Relaxed structures: P63/mcm Sc5Si3(10-10) on P4mm BaTiO3(110)

1 cell of Sc5Si3(10-10) on 2 of BaTiO3(110), with [0001] along [1-10]; the film is strained by +2.5% and −3.5% in the plane and +0.0% along its normal. The learned potential PET-MAD placed the film on the substrate, for up to three pairs of terminations. DFT then relaxed up to 6 Å on each side of the interface, with the rest of the substrate held and the rest of the film rigid, and the same atoms of each slab alone.

The interface (14 Ba, 42 O, 20 Sc, 12 Si and 14 Ti atoms), relaxed in r2SCAN+rVV10:
102
Lattice="0 5.6231 0 -8.0758 0 0 0 0 46.08" pbc="T T F"
O -6.103 1.396 6.767
O -2.065 1.396 6.767
Ba -4.04 5.618 7.788
Ba -0.002 5.618 7.788
O -4.111 2.929 7.949
O -0.073 2.929 7.949
Ti -6.017 2.592 8.031
Ti -1.979 2.592 8.031
O -6.12 4.353 9.273
O -2.082 4.353 9.273
O -6.091 1.456 9.437
O -2.053 1.456 9.437
Ti -5.972 5.542 10.743
Ti -1.935 5.542 10.743
O -4.129 5.612 10.741
O -0.091 5.612 10.741
Ba -8.06 2.79 10.787
Ba -4.022 2.79 10.787
O -6.101 1.406 12.169
O -2.063 1.406 12.169
O -6.101 4.217 12.169
O -2.063 4.217 12.169
Ba -8.063 0 13.575
Ba -4.025 0 13.575
Ti -5.989 2.812 13.575
O -4.123 2.812 13.575
Ti -1.951 2.812 13.575
O -0.085 2.812 13.575
O -6.101 1.406 14.981
O -2.063 1.406 14.981
O -6.101 4.217 14.981
O -2.063 4.217 14.981
Ti -5.989 0 16.386
O -4.123 0 16.386
Ti -1.951 0 16.386
O -0.085 0 16.386
Ba -8.063 2.812 16.386
Ba -4.025 2.812 16.386
O -6.101 1.406 17.792
O -2.063 1.406 17.792
O -6.101 4.217 17.792
O -2.063 4.217 17.792
Ba -8.063 0 19.198
Ba -4.025 0 19.198
Ti -5.989 2.812 19.198
O -4.123 2.812 19.198
Ti -1.951 2.812 19.198
O -0.085 2.812 19.198
O -6.084 1.42 20.661
O -2.041 1.415 20.66
O -6.079 4.223 20.66
O -2.043 4.218 20.66
Ti -2.03 0.015 21.95
O -4.05 0.011 22.032
O -0.012 0.004 22.041
Ba -4.061 2.81 22.007
Ba 0.001 2.813 21.994
Ti -6.077 5.615 21.962
O -2.002 1.375 23.547
O -6.066 4.244 23.534
O -2.045 4.205 23.527
O -6.051 1.44 23.561
Ba -0.005 0.004 24.739
Ti -2.022 2.849 24.749
Ba -4.067 5.613 24.691
O -8.065 2.839 24.834
Ti -6.141 2.823 24.814
O -3.988 2.774 24.976
O -5.544 4.179 26.574
O -2.851 1.094 26.799
Sc -4.104 2.717 27.161
Si -6.528 1.345 27.326
Si -1.695 4.022 27.284
Sc -4.166 5.514 27.893
Sc -7.036 4.084 28.035
Sc -1.252 1.264 28.083
Sc -6.2 1.327 29.92
Sc -2.083 4.028 29.907
Si -3.304 1.415 29.988
Si -4.991 3.947 29.963
Sc -1.092 1.27 31.588
Sc -7.196 4.095 31.585
Sc -4.147 5.492 32.157
Sc -4.147 2.683 32.279
Si -6.6 1.281 32.609
Si -1.692 4.087 32.605
Si -2.561 1.28 34.068
Si -5.73 4.082 34.07
Sc -0.112 2.684 34.479
Sc -0.109 5.495 34.475
Sc -5.116 1.275 35.07
Sc -3.177 4.088 35.069
Si -7.25 1.276 36.729
Sc -2.173 1.277 36.735
Sc -6.123 4.085 36.733
Si -1.046 4.09 36.73
Sc -5.106 1.275 38.538
Sc -3.19 4.085 38.544
Sc -0.109 2.68 38.942
Sc -0.11 5.494 38.944
Si -2.444 1.278 39.389
Si -5.85 4.087 39.387

The strained slab of P63/mcm Sc5Si3(10-10) alone (20 Sc and 12 Si atoms), relaxed in r2SCAN+rVV10:
32
Lattice="0 5.6231 0 -8.0758 0 0 0 0 25.6" pbc="T T F"
Si -6.428 1.294 6.739
Si -1.8 4.104 6.738
Sc -4.117 2.701 7.216
Sc -4.111 5.513 7.214
Sc -1.026 1.295 7.592
Sc -7.202 4.107 7.591
Sc -6.208 1.295 9.392
Si -3.187 1.294 9.397
Si -5.041 4.108 9.397
Sc -2.02 4.106 9.39
Sc -1.045 1.295 11.045
Sc -7.182 4.107 11.046
Sc -4.112 2.701 11.633
Sc -4.115 5.512 11.636
Si -6.567 1.299 12.071
Si -1.659 4.105 12.066
Si -2.528 1.298 13.529
Si -5.697 4.101 13.532
Sc -0.079 2.703 13.941
Sc -0.077 5.514 13.936
Sc -5.084 1.293 14.531
Sc -3.145 4.107 14.53
Si -7.218 1.294 16.191
Sc -2.14 1.295 16.196
Sc -6.09 4.104 16.195
Si -1.014 4.108 16.192
Sc -5.073 1.293 18
Sc -3.157 4.104 18.005
Sc -0.076 2.699 18.403
Sc -0.077 5.513 18.405
Si -5.817 4.106 18.848
Si -2.411 1.297 18.851

The interface (14 Ba, 42 O, 20 Sc, 12 Si and 14 Ti atoms), relaxed in r2SCAN+rVV10:
102
Lattice="0 5.6231 0 -8.0758 0 0 0 0 46.08" pbc="T T F"
O -6.103 1.396 6.689
O -2.065 1.396 6.689
Ba -4.04 5.618 7.71
Ba -0.002 5.618 7.71
O -4.111 2.929 7.872
O -0.073 2.929 7.872
Ti -6.017 2.592 7.953
Ti -1.979 2.592 7.953
O -6.12 4.353 9.196
O -2.082 4.353 9.196
O -6.091 1.456 9.36
O -2.053 1.456 9.36
Ba -8.06 2.79 10.709
Ba -4.022 2.79 10.709
Ti -5.972 5.542 10.666
Ti -1.935 5.542 10.666
O -4.129 5.612 10.664
O -0.091 5.612 10.664
O -6.101 1.406 12.091
O -2.063 1.406 12.091
O -6.101 4.217 12.091
O -2.063 4.217 12.091
Ba -8.063 0 13.497
Ba -4.025 0 13.497
Ti -5.989 2.812 13.497
O -4.123 2.812 13.497
Ti -1.951 2.812 13.497
O -0.085 2.812 13.497
O -6.101 1.406 14.903
O -2.063 1.406 14.903
O -6.101 4.217 14.903
O -2.063 4.217 14.903
Ti -5.989 0 16.309
O -4.123 0 16.309
Ti -1.951 0 16.309
O -0.085 0 16.309
Ba -8.063 2.812 16.309
Ba -4.025 2.812 16.309
O -6.101 1.406 17.715
O -2.063 1.406 17.715
O -6.101 4.217 17.715
O -2.063 4.217 17.715
Ba -8.063 0 19.12
Ba -4.025 0 19.12
Ti -5.989 2.812 19.12
O -4.123 2.812 19.12
Ti -1.951 2.812 19.12
O -0.085 2.812 19.12
O -6.089 1.407 20.604
O -2.045 1.383 20.562
O -6.086 4.206 20.598
O -2.045 4.186 20.589
Ti -6.097 0.002 21.888
Ba -4.059 2.809 21.889
Ba -0.028 2.809 21.931
Ti -2.033 5.617 21.88
O -4.069 5.613 21.977
O -0.011 5.601 21.978
O -1.995 1.413 23.348
O -6.117 1.381 23.534
O -6.089 4.221 23.529
O -2.022 4.227 23.505
Ba -4.015 5.603 24.614
Ti -2.169 2.7 24.674
Ti -6.082 2.816 24.719
Ba -0.053 5.61 24.724
O -4.06 2.776 24.769
O 0 2.847 25.02
O -1.881 1.4 26.09
O -6.126 2.889 26.711
Sc -0.269 2.725 27.153
Sc -2.323 0.218 27.634
Sc -5.386 1.519 28.107
Sc -5.415 4.296 28.066
Si -7.791 0.097 28.401
Si -2.881 3.001 28.51
Si -3.779 0.07 29.977
Si -6.92 2.906 29.983
Sc -1.306 1.528 30.303
Sc -1.258 4.322 30.35
Sc -6.313 0.104 30.969
Sc -4.375 2.93 30.987
Sc -3.372 0.103 32.634
Si -0.425 0.104 32.634
Sc -7.326 2.92 32.632
Si -2.196 2.929 32.633
Sc -6.325 0.108 34.293
Sc -4.371 2.915 34.293
Sc -1.309 1.514 34.899
Sc -1.31 4.326 34.906
Si -3.76 0.106 35.276
Si -6.935 2.919 35.275
Si -7.829 0.107 36.842
Si -2.867 2.916 36.84
Sc -5.35 1.512 37.141
Sc -5.352 4.325 37.14
Sc -2.309 0.105 37.73
Sc -0.313 2.919 37.73
Si -4.335 0.104 39.341
Si -6.364 2.916 39.34
Sc -7.043 0.111 39.472
Sc -3.655 2.924 39.469

The strained slab of P63/mcm Sc5Si3(10-10) alone (20 Sc and 12 Si atoms), relaxed in r2SCAN+rVV10:
32
Lattice="0 5.6231 0 -8.0758 0 0 0 0 25.6" pbc="T T F"
Sc -2.433 0.037 6.874
Sc -0.29 2.846 6.874
Sc -5.402 1.44 7.378
Sc -5.398 4.252 7.37
Si -7.891 0.033 7.531
Si -2.908 2.845 7.531
Si -3.832 0.035 9.23
Si -6.968 2.849 9.23
Sc -1.361 1.44 9.567
Sc -1.363 4.253 9.561
Sc -6.375 0.034 10.201
Sc -4.424 2.846 10.2
Sc -3.423 0.029 11.868
Si -0.477 0.03 11.868
Sc -7.377 2.846 11.866
Si -2.247 2.855 11.867
Sc -6.377 0.034 13.527
Sc -4.423 2.841 13.527
Sc -1.36 1.44 14.133
Sc -1.361 4.252 14.141
Si -3.811 0.032 14.51
Si -6.986 2.845 14.509
Si -7.881 0.033 16.076
Si -2.918 2.842 16.074
Sc -5.401 1.438 16.375
Sc -5.404 4.251 16.375
Sc -2.36 0.031 16.965
Sc -0.365 2.845 16.965
Si -4.386 0.03 18.575
Si -6.415 2.842 18.575
Sc -7.094 0.037 18.706
Sc -3.707 2.85 18.703

The interface (14 Ba, 42 O, 20 Sc, 12 Si and 14 Ti atoms), relaxed in r2SCAN+rVV10:
102
Lattice="0 5.6231 0 -8.0758 0 0 0 0 48" pbc="T T F"
O -6.103 1.396 7.438
O -2.065 1.396 7.438
Ba -4.04 5.618 8.46
Ba -0.002 5.618 8.46
O -4.111 2.929 8.621
O -0.073 2.929 8.621
Ti -6.017 2.592 8.702
Ti -1.979 2.592 8.702
O -6.12 4.353 9.945
O -2.082 4.353 9.945
O -6.091 1.456 10.109
O -2.053 1.456 10.109
Ti -5.972 5.542 11.415
Ti -1.935 5.542 11.415
O -4.129 5.612 11.413
O -0.091 5.612 11.413
Ba -8.06 2.79 11.458
Ba -4.022 2.79 11.458
O -6.101 1.406 12.841
O -2.063 1.406 12.841
O -6.101 4.217 12.841
O -2.063 4.217 12.841
Ba -8.063 0 14.247
Ba -4.025 0 14.247
Ti -5.989 2.812 14.247
O -4.123 2.812 14.247
Ti -1.951 2.812 14.247
O -0.085 2.812 14.247
O -6.101 1.406 15.652
O -2.063 1.406 15.652
O -6.101 4.217 15.652
O -2.063 4.217 15.652
Ti -5.989 0 17.058
O -4.123 0 17.058
Ti -1.951 0 17.058
O -0.085 0 17.058
Ba -8.063 2.812 17.058
Ba -4.025 2.812 17.058
O -6.101 1.406 18.464
O -2.063 1.406 18.464
O -6.101 4.217 18.464
O -2.063 4.217 18.464
Ba -8.063 0 19.87
Ba -4.025 0 19.87
Ti -5.989 2.812 19.87
O -4.123 2.812 19.87
Ti -1.951 2.812 19.87
O -0.085 2.812 19.87
O -6.103 1.426 21.346
O -2.062 1.376 21.293
O -6.098 4.244 21.291
O -2.067 4.194 21.347
Ti -5.979 0.025 22.668
O -4.133 0.012 22.734
Ba -8.063 2.802 22.655
Ba -4.028 2.821 22.664
Ti -1.949 5.6 22.663
O -0.101 5.608 22.733
O -2.073 1.463 24.035
O -6.104 4.157 24.031
O -6.126 1.3 24.265
O -2.115 4.32 24.277
Ti -1.944 2.687 25.359
O -0.103 2.812 25.426
Ti -5.992 2.941 25.364
O -4.151 2.805 25.462
Ba -0.022 5.611 25.623
Ba -4.059 0.016 25.665
O -2.131 1.443 26.763
O -6.094 4.21 26.753
Sc -1.723 1.482 28.661
Sc -6.454 4.154 28.661
Si -7.066 1.376 28.868
Si -1.105 4.262 28.878
Sc -5.11 1.399 30.571
Sc -3.063 4.238 30.573
Sc -0.046 0.007 31.087
Sc -0.048 2.819 31.067
Si -2.544 1.421 31.373
Si -5.627 4.215 31.374
Si -6.552 1.415 32.967
Si -1.617 4.222 32.968
Sc -4.084 0.008 33.351
Sc -4.085 2.819 33.356
Sc -1.022 1.41 33.961
Sc -7.147 4.223 33.962
Sc -6.146 1.415 35.62
Si -3.2 1.424 35.62
Si -4.97 4.221 35.621
Sc -2.024 4.221 35.621
Sc -1.044 1.412 37.278
Sc -7.126 4.226 37.277
Sc -4.088 0.009 37.894
Sc -4.083 2.822 37.9
Si -6.553 1.416 38.257
Si -1.618 4.23 38.259
Si -2.529 1.412 39.936
Si -5.645 4.225 39.936
Sc -0.045 0.011 40.081
Sc -0.046 2.82 40.077
Sc -5.163 1.417 40.593
Sc -3.01 4.232 40.591

The strained slab of P63/mcm Sc5Si3(10-10) alone (20 Sc and 12 Si atoms), relaxed in r2SCAN+rVV10:
32
Lattice="0 5.6231 0 -8.0758 0 0 0 0 25.6" pbc="T T F"
Sc -1.634 1.409 6.838
Sc -6.517 4.223 6.838
Si -7.059 1.411 6.988
Si -1.091 4.221 6.989
Sc -5.091 1.41 8.676
Sc -3.059 4.222 8.676
Sc -0.038 0.004 9.222
Sc -0.037 2.816 9.224
Si -2.524 1.41 9.453
Si -5.627 4.223 9.453
Si -6.537 1.408 11.079
Si -1.613 4.221 11.08
Sc -4.074 0.005 11.46
Sc -4.076 2.817 11.452
Sc -1.013 1.407 12.073
Sc -7.138 4.22 12.074
Sc -6.136 1.412 13.732
Si -3.19 1.421 13.732
Si -4.961 4.218 13.733
Sc -2.014 4.218 13.733
Sc -1.034 1.409 15.39
Sc -7.116 4.224 15.389
Sc -4.079 0.007 16.006
Sc -4.073 2.819 16.012
Si -6.544 1.413 16.369
Si -1.608 4.227 16.371
Si -2.519 1.409 18.048
Si -5.635 4.222 18.048
Sc -0.035 0.008 18.193
Sc -0.036 2.818 18.189
Sc -5.153 1.414 18.705
Sc -3 4.229 18.703
